Relaxed structures: R-3m PdCoO2(01-12) on Pnma LaYO3(100)

3 cells of PdCoO2(01-12) on 1 of LaYO3(100), with [01-1-1] along [001]; the film is strained by +0.4% and −4.3% in the plane and +2.3% along its normal. The learned potential PET-MAD placed the film on the substrate, for up to three pairs of terminations. DFT then relaxed up to 6 Å on each side of the interface, with the rest of the substrate held and the rest of the film rigid, and the same atoms of each slab alone.

The interface (15 Co, 12 La, 66 O, 15 Pd and 12 Y atoms), relaxed in r2SCAN+rVV10:
120
Lattice="5.8676 0 0 0 8.4871 0 0 0 43.2" pbc="T T F"
O 5.118 0.135 7.116
O 5.119 4.106 7.118
O 2.282 2.12 7.583
La 5.817 6.365 7.767
Y 3.102 0.098 7.977
Y 3.101 4.144 7.978
La 0.062 2.122 8.07
O 3.574 6.364 8.188
O 1.266 4.877 9.14
O 1.265 7.856 9.137
O 4.008 0.545 9.849
O 4.009 3.692 9.848
O 0.772 2.121 10.527
La 2.799 6.365 10.613
Y 0.029 0.01 10.931
Y 0.031 4.232 10.932
O 5.147 6.366 11.232
La 3.021 2.121 11.292
O 1.808 4.83 12.135
O 1.808 7.901 12.135
O 4.741 0.587 12.816
O 4.741 3.657 12.816
O 2.17 2.122 13.631
La 0.093 6.365 13.692
Y 2.934 0 13.994
Y 2.934 4.244 13.994
La 5.774 2.122 14.296
O 3.697 6.365 14.358
O 1.126 4.83 15.172
O 1.126 7.901 15.172
O 4.06 0.587 15.854
O 4.06 3.657 15.854
O 0.764 2.122 16.668
La 2.841 6.365 16.73
Y 0 0 17.032
Y 0 4.244 17.032
La 3.027 2.122 17.334
O 5.104 6.365 17.395
O 1.808 4.83 18.21
O 1.808 7.901 18.21
O 4.741 0.587 18.891
O 4.741 3.657 18.891
O 2.184 2.121 19.759
La 0.028 6.364 19.877
Y 2.927 0.004 20.016
Y 2.926 4.238 20.015
O 3.589 6.364 20.278
La 5.759 2.122 20.4
O 1.15 4.748 21.26
O 1.15 7.978 21.258
O 4.098 0.599 21.925
O 4.098 3.647 21.926
O 0.68 2.12 22.727
La 2.855 6.36 22.673
O 5.112 6.364 22.689
Y 0.025 4.363 23.125
Y 0.025 8.365 23.119
La 2.886 2.123 23.171
O 2.068 4.643 24.105
O 2.064 8.068 24.105
O 0.212 6.349 25.218
O 0.099 0.705 25.313
O 0.102 3.513 25.312
Co 1.26 4.92 25.824
Co 1.258 7.783 25.822
Pd 4.131 0.711 25.986
Co 1.101 2.108 25.966
Pd 4.134 3.506 25.987
Pd 4.253 6.351 25.968
O 2.249 0.726 26.523
O 2.251 3.489 26.523
O 2.339 6.352 26.469
O 0.667 4.953 27.678
O 0.666 7.749 27.678
O 0.647 2.108 27.761
Co 1.721 0.682 28.311
Pd 4.656 2.107 28.343
Co 1.722 3.533 28.311
Pd 4.685 4.946 28.331
Co 1.745 6.351 28.275
Pd 4.684 7.756 28.331
O 2.792 2.108 28.917
O 2.811 4.936 28.907
O 2.811 7.767 28.907
O 1.177 0.689 30.123
O 1.177 3.526 30.123
O 1.179 6.351 30.103
Pd 5.184 0.69 30.712
Co 2.25 2.108 30.714
Pd 5.184 3.519 30.712
Co 2.25 4.937 30.714
Pd 5.184 6.348 30.712
Co 2.25 7.766 30.714
O 3.322 0.694 31.306
O 3.322 3.523 31.306
O 3.322 6.352 31.306
O 1.699 2.106 32.516
O 1.699 4.936 32.516
O 1.699 7.765 32.516
Co 2.767 0.692 33.123
Pd 5.702 2.107 33.096
Co 2.767 3.521 33.123
Pd 5.702 4.936 33.096
Co 2.767 6.35 33.123
Pd 5.702 7.765 33.096
O 3.837 2.107 33.705
O 3.837 4.936 33.705
O 3.837 7.765 33.705
O 2.239 0.691 34.947
O 2.239 3.52 34.947
O 2.239 6.349 34.947
Pd 0.325 0.692 35.449
Pd 0.325 3.521 35.449
Pd 0.325 6.35 35.449
Co 3.384 2.105 35.496
Co 3.384 4.934 35.496
Co 3.384 7.763 35.496
O 4.362 0.69 36.122
O 4.362 3.519 36.122
O 4.362 6.348 36.122

The strained slab of R-3m PdCoO2(01-12) alone (15 Co, 30 O and 15 Pd atoms), relaxed in r2SCAN+rVV10:
60
Lattice="5.8676 0 0 0 8.4871 0 0 0 24" pbc="T T F"
O 0.112 0.693 6.6
O 0.112 3.522 6.6
O 0.112 6.351 6.6
Pd 4.14 0.693 7.241
Co 1.102 2.107 7.215
Pd 4.14 3.522 7.241
Co 1.102 4.937 7.215
Pd 4.14 6.351 7.241
Co 1.102 7.766 7.215
O 2.239 0.693 7.779
O 2.239 3.522 7.779
O 2.239 6.351 7.779
O 0.636 2.107 9.008
O 0.636 4.936 9.008
O 0.636 7.766 9.008
Co 1.71 0.693 9.588
Pd 4.643 2.107 9.605
Co 1.71 3.522 9.588
Pd 4.643 4.936 9.605
Co 1.71 6.351 9.588
Pd 4.643 7.765 9.605
O 2.781 2.108 10.194
O 2.781 4.937 10.194
O 2.781 7.766 10.194
O 1.156 0.693 11.404
O 1.156 3.522 11.404
O 1.156 6.351 11.404
Pd 5.161 0.69 11.998
Co 2.227 2.108 12
Pd 5.161 3.519 11.998
Co 2.227 4.938 12
Pd 5.161 6.348 11.998
Co 2.227 7.767 12
O 3.299 0.694 12.592
O 3.299 3.523 12.592
O 3.299 6.352 12.592
O 1.676 2.107 13.802
O 1.676 4.936 13.802
O 1.676 7.765 13.802
Co 2.743 0.692 14.409
Pd 5.679 2.107 14.382
Co 2.743 3.521 14.409
Pd 5.679 4.936 14.382
Co 2.743 6.35 14.409
Pd 5.679 7.765 14.382
O 3.813 2.107 14.991
O 3.813 4.936 14.991
O 3.813 7.765 14.991
O 2.215 0.691 16.233
O 2.215 3.52 16.233
O 2.215 6.349 16.233
Pd 0.302 0.692 16.736
Pd 0.302 3.521 16.736
Pd 0.302 6.35 16.736
Co 3.361 2.105 16.782
Co 3.361 4.934 16.782
Co 3.361 7.763 16.782
O 4.339 0.69 17.408
O 4.339 3.519 17.408
O 4.339 6.348 17.408
